Relaxed crystal structures

GdTi14Ge16TaO48 (R3), relaxed in r2SCAN+U+rVV10:
{"group": "R3", "cell": {"a": 10.038, "c": 38.315}, "sites": [["Gd", "3a", 0, 0, 0.1045], ["Ta", "3a", 0, 0, 0.4095], ["Ti", "3a", 0, 0, 0.5854], ["Ti", "3a", 0, 0, 0.9141], ["Ti", "9b", 0.5144, 0.01, 0.0862], ["Ti", "9b", 0.4919, 0.0006, 0.4152], ["Ti", "9b", 0.4994, -0.0002, 0.5851], ["Ti", "9b", 0.5002, 0.0003, 0.9148], ["Ge", "3a", 0, 0, 0.1979], ["Ge", "3a", 0, 0, 0.3025], ["Ge", "3a", 0, 0, 0.6975], ["Ge", "3a", 0, 0, 0.8038], ["Ge", "9b", 0.4992, -0.0007, 0.1973], ["Ge", "9b", 0.5007, 0.0009, 0.3025], ["Ge", "9b", 0.489, -0.0238, 0.6982], ["Ge", "9b", 0.509, 0.032, 0.8054], ["O", "9b", 0.0005, 0.1698, 0.2773], ["O", "9b", 0.5009, 0.1702, 0.2769], ["O", "9b", 0.0002, 0.6706, 0.2772], ["O", "9b", 0.5013, 0.6706, 0.2774], ["O", "9b", -0.0068, 0.1588, 0.7774], ["O", "9b", 0.5032, 0.1844, 0.7763], ["O", "9b", 0.0009, 0.6703, 0.7785], ["O", "9b", 0.5431, 0.6693, 0.785], ["O", "9b", 0.9998, 0.8316, 0.2222], ["O", "9b", 0.499, 0.8303, 0.2229], ["O", "9b", 0.9997, 0.3295, 0.2225], ["O", "9b", 0.4987, 0.3297, 0.2223], ["O", "9b", 1.0048, 0.8336, 0.7226], ["O", "9b", 0.5025, 0.8293, 0.7268], ["O", "9b", 0.9971, 0.3296, 0.7228], ["O", "9b", 0.495, 0.3337, 0.7202]]}

EuTi16Ge15O48 (R3), relaxed in r2SCAN+U+rVV10:
{"group": "R3", "cell": {"a": 9.979, "c": 37.897}, "sites": [["Eu", "3a", 0, 0, 0.1812], ["Ti", "3a", 0, 0, 0.0844], ["Ti", "3a", 0, 0, 0.4156], ["Ti", "3a", 0, 0, 0.5854], ["Ti", "3a", 0, 0, 0.9165], ["Ti", "9b", 0.5, 0.0015, 0.0841], ["Ti", "9b", 0.5006, 0.0005, 0.4193], ["Ti", "9b", 0.5024, 0.0006, 0.5821], ["Ti", "9b", 0.502, -0.0005, 0.9137], ["Ge", "3a", 0, 0, 0.3007], ["Ge", "3a", 0, 0, 0.6978], ["Ge", "3a", 0, 0, 0.8056], ["Ge", "9b", 0.501, -0.0007, 0.1963], ["Ge", "9b", 0.5005, 0.0006, 0.3023], ["Ge", "9b", 0.4983, -0.0029, 0.6974], ["Ge", "9b", 0.5062, 0.0112, 0.8045], ["O", "9b", 0.0004, 0.1664, 0.2748], ["O", "9b", 0.4994, 0.1691, 0.2772], ["O", "9b", 0.0004, 0.671, 0.2773], ["O", "9b", 0.5017, 0.6697, 0.2775], ["O", "9b", 0.0007, 0.1706, 0.7795], ["O", "9b", 0.5026, 0.1709, 0.7785], ["O", "9b", -0.0034, 0.6669, 0.7791], ["O", "9b", 0.4992, 0.675, 0.782], ["O", "9b", 0.9992, 0.8114, 0.219], ["O", "9b", 0.4953, 0.8288, 0.2218], ["O", "9b", 0.9996, 0.3303, 0.2206], ["O", "9b", 0.5033, 0.3331, 0.2216], ["O", "9b", 0.9999, 0.8301, 0.7239], ["O", "9b", 0.4984, 0.8304, 0.7245], ["O", "9b", 1.0033, 0.3336, 0.7244], ["O", "9b", 0.4982, 0.3283, 0.7226]]}

GdAlTi15Ge15O48 (R3), relaxed in r2SCAN+U+rVV10:
{"group": "R3", "cell": {"a": 9.948, "c": 37.494}, "sites": [["Gd", "3a", 0, 0, 0.1815], ["Al", "3a", 0, 0, 0.0876], ["Ti", "3a", 0, 0, 0.4151], ["Ti", "3a", 0, 0, 0.5842], ["Ti", "3a", 0, 0, 0.914], ["Ti", "9b", 0.5002, 0.0028, 0.0857], ["Ti", "9b", 0.5046, 0.0071, 0.4199], ["Ti", "9b", 0.5008, 0.0001, 0.582], ["Ti", "9b", 0.5012, -0.0004, 0.9124], ["Ge", "3a", 0, 0, 0.3013], ["Ge", "3a", 0, 0, 0.6989], ["Ge", "3a", 0, 0, 0.8063], ["Ge", "9b", 0.5006, -0.0009, 0.1941], ["Ge", "9b", 0.5006, 0.0006, 0.3021], ["Ge", "9b", 0.4955, -0.0114, 0.6988], ["Ge", "9b", 0.5043, 0.0089, 0.8054], ["O", "9b", 0.0008, 0.167, 0.2745], ["O", "9b", 0.4994, 0.1692, 0.2762], ["O", "9b", 0.0007, 0.6717, 0.2761], ["O", "9b", 0.5025, 0.6705, 0.2765], ["O", "9b", 0.0019, 0.1719, 0.7807], ["O", "9b", 0.5026, 0.1699, 0.7794], ["O", "9b", -0.0044, 0.6674, 0.7808], ["O", "9b", 0.4941, 0.6744, 0.7846], ["O", "9b", 0.9986, 0.8193, 0.217], ["O", "9b", 0.4965, 0.829, 0.2203], ["O", "9b", 0.9992, 0.3295, 0.2193], ["O", "9b", 0.5012, 0.3316, 0.2201], ["O", "9b", 1.0016, 0.83, 0.7247], ["O", "9b", 0.4922, 0.8267, 0.727], ["O", "9b", 0.0048, 0.3347, 0.7252], ["O", "9b", 0.4969, 0.3287, 0.7231]]}

GdTi16Ge15O48 (P1), relaxed in r2SCAN+U+rVV10:
{"group": "P1", "cell": {"a": 9.965, "b": 9.967, "c": 13.755, "alpha": 111.14, "beta": 90.05, "gamma": 119.93}, "sites": [["Gd", "1a", 0, 0, 0], ["Ti", "1a", 0.2293, 0.9572, 0.1913], ["Ti", "1a", 0.233, 0.4592, 0.1927], ["Ti", "1a", 0.2347, 0.4652, 0.7029], ["Ti", "1a", 0.2395, 0.9727, 0.7193], ["Ti", "1a", 0.4008, 0.2983, 0.2005], ["Ti", "1a", 0.4033, 0.8028, 0.2078], ["Ti", "1a", 0.4078, 0.302, 0.7103], ["Ti", "1a", 0.4085, 0.8047, 0.7076], ["Ti", "1a", 0.7317, 0.9607, 0.1927], ["Ti", "1a", 0.7331, 0.4624, 0.1971], ["Ti", "1a", 0.7438, 0.4753, 0.7135], ["Ti", "1a", 0.7469, 0.9681, 0.718], ["Ti", "1a", 0.9003, 0.2974, 0.2011], ["Ti", "1a", 0.9014, 0.299, 0.7132], ["Ti", "1a", 0.9019, 0.7979, 0.2003], ["Ti", "1a", 0.9027, 0.8119, 0.7147], ["Ge", "1a", 0.0143, 0.5242, 0.0378], ["Ge", "1a", 0.0153, 0.5319, 0.5512], ["Ge", "1a", 0.0182, 0.027, 0.5507], ["Ge", "1a", 0.1201, 0.2354, 0.358], ["Ge", "1a", 0.1203, 0.7382, 0.361], ["Ge", "1a", 0.132, 0.7367, 0.8715], ["Ge", "1a", 0.1409, 0.2652, 0.8764], ["Ge", "1a", 0.5123, 0.5229, 0.0381], ["Ge", "1a", 0.5146, 0.0223, 0.0377], ["Ge", "1a", 0.5185, 0.0294, 0.5518], ["Ge", "1a", 0.5184, 0.5252, 0.5467], ["Ge", "1a", 0.6119, 0.7359, 0.872], ["Ge", "1a", 0.621, 0.2381, 0.361], ["Ge", "1a", 0.6211, 0.7369, 0.361], ["Ge", "1a", 0.628, 0.2463, 0.8739], ["O", "1a", 0.0345, 0.8867, 0.1054], ["O", "1a", 0.0377, 0.402, 0.1128], ["O", "1a", 0.0402, 0.4064, 0.6247], ["O", "1a", 0.0443, 0.9175, 0.6342], ["O", "1a", 0.0943, 0.3494, 0.2781], ["O", "1a", 0.0958, 0.8578, 0.2827], ["O", "1a", 0.1034, 0.3637, 0.7948], ["O", "1a", 0.1053, 0.8769, 0.8105], ["O", "1a", 0.2107, 0.7423, 0.1162], ["O", "1a", 0.2107, 0.7533, 0.6314], ["O", "1a", 0.2151, 0.2485, 0.6246], ["O", "1a", 0.217, 0.2482, 0.1057], ["O", "1a", 0.259, 0.1812, 0.2772], ["O", "1a", 0.2633, 0.6843, 0.2844], ["O", "1a", 0.2686, 0.6886, 0.7931], ["O", "1a", 0.2725, 0.1979, 0.7977], ["O", "1a", 0.3687, 0.0734, 0.1124], ["O", "1a", 0.3716, 0.579, 0.6229], ["O", "1a", 0.3727, 0.5794, 0.117], ["O", "1a", 0.3737, 0.0806, 0.6298], ["O", "1a", 0.4231, 0.5143, 0.2831], ["O", "1a", 0.4248, 0.0189, 0.2841], ["O", "1a", 0.4281, 0.5221, 0.7933], ["O", "1a", 0.4306, 0.0234, 0.7975], ["O", "1a", 0.536, 0.904, 0.1164], ["O", "1a", 0.5406, 0.4063, 0.1153], ["O", "1a", 0.5445, 0.9126, 0.6285], ["O", "1a", 0.5485, 0.4153, 0.6298], ["O", "1a", 0.5943, 0.3553, 0.2832], ["O", "1a", 0.5957, 0.857, 0.7964], ["O", "1a", 0.5982, 0.8576, 0.2847], ["O", "1a", 0.6019, 0.3646, 0.7965], ["O", "1a", 0.7064, 0.7399, 0.628], ["O", "1a", 0.7078, 0.2445, 0.1156], ["O", "1a", 0.7088, 0.7428, 0.1132], ["O", "1a", 0.7152, 0.2525, 0.6287], ["O", "1a", 0.7654, 0.687, 0.2834], ["O", "1a", 0.7663, 0.1854, 0.2833], ["O", "1a", 0.7702, 0.1947, 0.7977], ["O", "1a", 0.781, 0.7029, 0.8095], ["O", "1a", 0.856, 0.0697, 0.1061], ["O", "1a", 0.8695, 0.573, 0.1153], ["O", "1a", 0.8794, 0.0795, 0.6328], ["O", "1a", 0.8787, 0.5861, 0.6323], ["O", "1a", 0.926, 0.5163, 0.2835], ["O", "1a", 0.9266, 0.0163, 0.2778], ["O", "1a", 0.9333, 0.5219, 0.7964], ["O", "1a", 0.9364, 0.0324, 0.8226]]}

GdTi16Ge15O47N (P1), relaxed in r2SCAN+U+rVV10:
{"group": "P1", "cell": {"a": 9.985, "b": 9.985, "c": 13.734, "alpha": 110.92, "beta": 90.28, "gamma": 120.1}, "sites": [["Gd", "1a", 0.9974, 1.0037, 1.0006], ["Ti", "1a", 0.2285, 0.957, 0.191], ["Ti", "1a", 0.2328, 0.4598, 0.1934], ["Ti", "1a", 0.2366, 0.466, 0.7051], ["Ti", "1a", 0.2438, 0.9737, 0.7173], ["Ti", "1a", 0.4005, 0.2989, 0.2009], ["Ti", "1a", 0.4027, 0.8031, 0.2079], ["Ti", "1a", 0.4069, 0.2998, 0.7074], ["Ti", "1a", 0.4087, 0.802, 0.7036], ["Ti", "1a", 0.7311, 0.9609, 0.1933], ["Ti", "1a", 0.7326, 0.4628, 0.197], ["Ti", "1a", 0.7449, 0.4756, 0.7159], ["Ti", "1a", 0.7536, 0.9806, 0.7302], ["Ti", "1a", 0.8996, 0.2981, 0.2017], ["Ti", "1a", 0.9021, 0.2972, 0.7069], ["Ti", "1a", 0.9011, 0.7978, 0.1992], ["Ti", "1a", 0.9114, 0.8134, 0.7196], ["Ge", "1a", 0.0134, 0.524, 0.0377], ["Ge", "1a", 0.014, 0.5322, 0.55], ["Ge", "1a", 0.0149, 0.0243, 0.5521], ["Ge", "1a", 0.1206, 0.2349, 0.358], ["Ge", "1a", 0.1205, 0.7387, 0.3609], ["Ge", "1a", 0.1344, 0.734, 0.8716], ["Ge", "1a", 0.1352, 0.2555, 0.8724], ["Ge", "1a", 0.5095, 0.5226, 0.0379], ["Ge", "1a", 0.5133, 0.0231, 0.0381], ["Ge", "1a", 0.5195, 0.0271, 0.5498], ["Ge", "1a", 0.5292, 0.5373, 0.5513], ["Ge", "1a", 0.6136, 0.7357, 0.8723], ["Ge", "1a", 0.6211, 0.238, 0.3611], ["Ge", "1a", 0.6224, 0.7369, 0.3611], ["Ge", "1a", 0.6269, 0.2457, 0.8741], ["O", "1a", 0.0338, 0.8865, 0.1048], ["O", "1a", 0.0371, 0.4022, 0.113], ["O", "1a", 0.0408, 0.4049, 0.6226], ["O", "1a", 0.0454, 0.9144, 0.6339], ["O", "1a", 0.094, 0.3498, 0.2787], ["O", "1a", 0.0954, 0.8578, 0.2824], ["O", "1a", 0.1039, 0.3635, 0.7933], ["O", "1a", 0.1091, 0.8739, 0.8093], ["O", "1a", 0.2099, 0.7426, 0.1164], ["O", "1a", 0.2111, 0.7513, 0.6292], ["O", "1a", 0.2147, 0.2473, 0.6243], ["O", "1a", 0.2166, 0.2498, 0.1068], ["O", "1a", 0.2592, 0.1812, 0.2776], ["O", "1a", 0.2632, 0.6845, 0.2848], ["O", "1a", 0.2691, 0.6863, 0.7913], ["O", "1a", 0.2756, 0.1957, 0.7957], ["O", "1a", 0.368, 0.0742, 0.1125], ["O", "1a", 0.3755, 0.5796, 0.6228], ["O", "1a", 0.3719, 0.58, 0.1174], ["O", "1a", 0.3744, 0.0798, 0.6272], ["O", "1a", 0.4235, 0.5148, 0.2837], ["O", "1a", 0.4248, 0.0188, 0.284], ["O", "1a", 0.4302, 0.5219, 0.793], ["O", "1a", 0.4325, 0.0221, 0.7958], ["O", "1a", 0.5352, 0.9044, 0.1164], ["O", "1a", 0.5394, 0.4066, 0.1152], ["O", "1a", 0.5454, 0.9123, 0.6278], ["O", "1a", 0.5509, 0.4185, 0.6302], ["O", "1a", 0.5943, 0.3557, 0.2835], ["O", "1a", 0.594, 0.8578, 0.798], ["O", "1a", 0.5982, 0.8579, 0.285], ["O", "1a", 0.6017, 0.3614, 0.7952], ["O", "1a", 0.7192, 0.7559, 0.6377], ["O", "1a", 0.7068, 0.2451, 0.116], ["O", "1a", 0.7079, 0.7438, 0.1133], ["O", "1a", 0.7145, 0.2505, 0.6272], ["O", "1a", 0.7654, 0.6869, 0.2831], ["O", "1a", 0.7662, 0.1857, 0.2839], ["O", "1a", 0.7709, 0.1959, 0.7983], ["O", "1a", 0.7836, 0.6985, 0.8113], ["O", "1a", 0.8544, 0.0709, 0.1068], ["O", "1a", 0.8684, 0.5731, 0.1149], ["O", "1a", 0.8772, 0.0789, 0.6337], ["O", "1a", 0.8784, 0.5855, 0.6324], ["O", "1a", 0.926, 0.5168, 0.2835], ["O", "1a", 0.9268, 0.0164, 0.2777], ["O", "1a", 0.9347, 0.5197, 0.795], ["N", "1a", 0.9335, 0.0272, 0.82]]}

NaGdTi16Ge14O48 (P1), relaxed in r2SCAN+U+rVV10:
{"group": "P1", "cell": {"a": 10.006, "b": 10.024, "c": 13.599, "alpha": 111.48, "beta": 90.43, "gamma": 120.03}, "sites": [["Gd", "1a", -0.0161, -0.0236, -0.0097], ["Ti", "1a", 0.2301, 0.9593, 0.1957], ["Ti", "1a", 0.2303, 0.4579, 0.1914], ["Ti", "1a", 0.2361, 0.4727, 0.7137], ["Ti", "1a", 0.2491, 0.9886, 0.7306], ["Ti", "1a", 0.3914, 0.2868, 0.1841], ["Ti", "1a", 0.3983, 0.794, 0.1962], ["Ti", "1a", 0.4047, 0.3007, 0.7133], ["Ti", "1a", 0.4053, 0.8009, 0.7], ["Ti", "1a", 0.7329, 0.9644, 0.1978], ["Ti", "1a", 0.7326, 0.4644, 0.2041], ["Ti", "1a", 0.74, 0.4708, 0.7152], ["Ti", "1a", 0.754, 0.9865, 0.7363], ["Ti", "1a", 0.8947, 0.2883, 0.1896], ["Ti", "1a", 0.9117, 0.3079, 0.7142], ["Ti", "1a", 0.9009, 0.7954, 0.1979], ["Ti", "1a", 0.9069, 0.8058, 0.716], ["Ge", "1a", 0.0038, 0.5236, 0.0342], ["Ge", "1a", 0.0175, 0.5338, 0.5498], ["Ge", "1a", 0.0165, 0.0296, 0.5584], ["Ge", "1a", 0.1239, 0.2392, 0.3563], ["Ge", "1a", 0.1233, 0.7359, 0.3608], ["Ge", "1a", 0.1364, 0.737, 0.8751], ["Na", "1a", 0.1616, 0.3047, 0.9125], ["Ge", "1a", 0.5181, 0.5236, 0.034], ["Ge", "1a", 0.5107, 0.017, 0.0325], ["Ge", "1a", 0.5194, 0.0311, 0.552], ["Ge", "1a", 0.5246, 0.5356, 0.5519], ["Ge", "1a", 0.6156, 0.7422, 0.8743], ["Ge", "1a", 0.6198, 0.2377, 0.3598], ["Ge", "1a", 0.6157, 0.7327, 0.3597], ["Ge", "1a", 0.6285, 0.251, 0.8786], ["O", "1a", 0.03, 0.8791, 0.104], ["O", "1a", 0.0313, 0.3923, 0.1024], ["O", "1a", 0.0405, 0.4059, 0.6218], ["O", "1a", 0.0483, 0.9255, 0.6436], ["O", "1a", 0.0929, 0.3462, 0.2725], ["O", "1a", 0.0974, 0.86, 0.2849], ["O", "1a", 0.1078, 0.3976, 0.8019], ["O", "1a", 0.1075, 0.883, 0.8181], ["O", "1a", 0.2055, 0.74, 0.1134], ["O", "1a", 0.2109, 0.7546, 0.63], ["O", "1a", 0.213, 0.2507, 0.6324], ["O", "1a", 0.2104, 0.2408, 0.0906], ["O", "1a", 0.257, 0.1807, 0.2717], ["O", "1a", 0.2615, 0.6787, 0.2793], ["O", "1a", 0.2739, 0.6982, 0.7938], ["O", "1a", 0.3006, 0.207, 0.8074], ["O", "1a", 0.3637, 0.0674, 0.1072], ["O", "1a", 0.3759, 0.5823, 0.6225], ["O", "1a", 0.3612, 0.569, 0.1042], ["O", "1a", 0.3739, 0.0828, 0.6299], ["O", "1a", 0.4187, 0.5082, 0.2754], ["O", "1a", 0.424, 0.0156, 0.2814], ["O", "1a", 0.4335, 0.5297, 0.7977], ["O", "1a", 0.438, 0.0261, 0.8001], ["O", "1a", 0.5335, 0.8996, 0.1121], ["O", "1a", 0.5403, 0.4039, 0.111], ["O", "1a", 0.5512, 0.9186, 0.6305], ["O", "1a", 0.5499, 0.4213, 0.6318], ["O", "1a", 0.5894, 0.3513, 0.2802], ["O", "1a", 0.5946, 0.8613, 0.7997], ["O", "1a", 0.5936, 0.8515, 0.2807], ["O", "1a", 0.6084, 0.369, 0.7995], ["O", "1a", 0.7207, 0.7601, 0.638], ["O", "1a", 0.7036, 0.2416, 0.1121], ["O", "1a", 0.7085, 0.7417, 0.112], ["O", "1a", 0.7148, 0.2528, 0.6286], ["O", "1a", 0.7639, 0.686, 0.285], ["O", "1a", 0.766, 0.1848, 0.2814], ["O", "1a", 0.775, 0.2013, 0.8044], ["O", "1a", 0.7864, 0.7023, 0.8144], ["O", "1a", 0.8509, 0.0642, 0.1035], ["O", "1a", 0.8659, 0.5717, 0.1157], ["O", "1a", 0.8847, 0.0863, 0.6437], ["O", "1a", 0.8791, 0.5903, 0.6322], ["O", "1a", 0.9266, 0.5138, 0.2816], ["O", "1a", 0.9269, 0.0172, 0.2792], ["O", "1a", 0.9351, 0.5286, 0.7965], ["O", "1a", 0.9172, 0.0142, 0.8285]]}

NaGdTi16Ge14O48 (R3), relaxed in r2SCAN+U+rVV10:
{"group": "R3", "cell": {"a": 10.008, "c": 36.903}, "sites": [["Gd", "3a", 0, 0, 0.1777], ["Na", "3a", 0, 0, 0.8199], ["Ti", "3a", 0, 0, 0.0844], ["Ti", "3a", 0, 0, 0.4131], ["Ti", "3a", 0, 0, 0.5838], ["Ti", "3a", 0, 0, 0.9144], ["Ti", "9b", 0.4969, 0.0025, 0.087], ["Ti", "9b", 0.4971, -0.0024, 0.4241], ["Ti", "9b", 0.5014, 0.0005, 0.5776], ["Ti", "9b", 0.501, -0.0011, 0.9134], ["Ge", "3a", 0, 0, 0.3002], ["Ge", "3a", 0, 0, 0.7011], ["Ge", "9b", 0.4972, -0.0089, 0.1928], ["Ge", "9b", 0.5029, 0.0044, 0.3016], ["Ge", "9b", 0.496, -0.0065, 0.6984], ["Ge", "9b", 0.5082, 0.0182, 0.8067], ["O", "9b", -0.0006, 0.166, 0.273], ["O", "9b", 0.5003, 0.1695, 0.2744], ["O", "9b", -0.0028, 0.6697, 0.2746], ["O", "9b", 0.504, 0.6717, 0.2767], ["O", "9b", -0.0016, 0.1922, 0.7842], ["O", "9b", 0.5085, 0.1749, 0.7793], ["O", "9b", -0.0048, 0.6637, 0.7818], ["O", "9b", 0.4932, 0.6746, 0.7872], ["O", "9b", 0.9997, 0.8182, 0.215], ["O", "9b", 0.4951, 0.8272, 0.2201], ["O", "9b", 1.002, 0.3316, 0.218], ["O", "9b", 0.5029, 0.3292, 0.2163], ["O", "9b", 0.0015, 0.8347, 0.7279], ["O", "9b", 0.4977, 0.8302, 0.7262], ["O", "9b", 0.0063, 0.3354, 0.7256], ["O", "9b", 0.4961, 0.3283, 0.722]]}
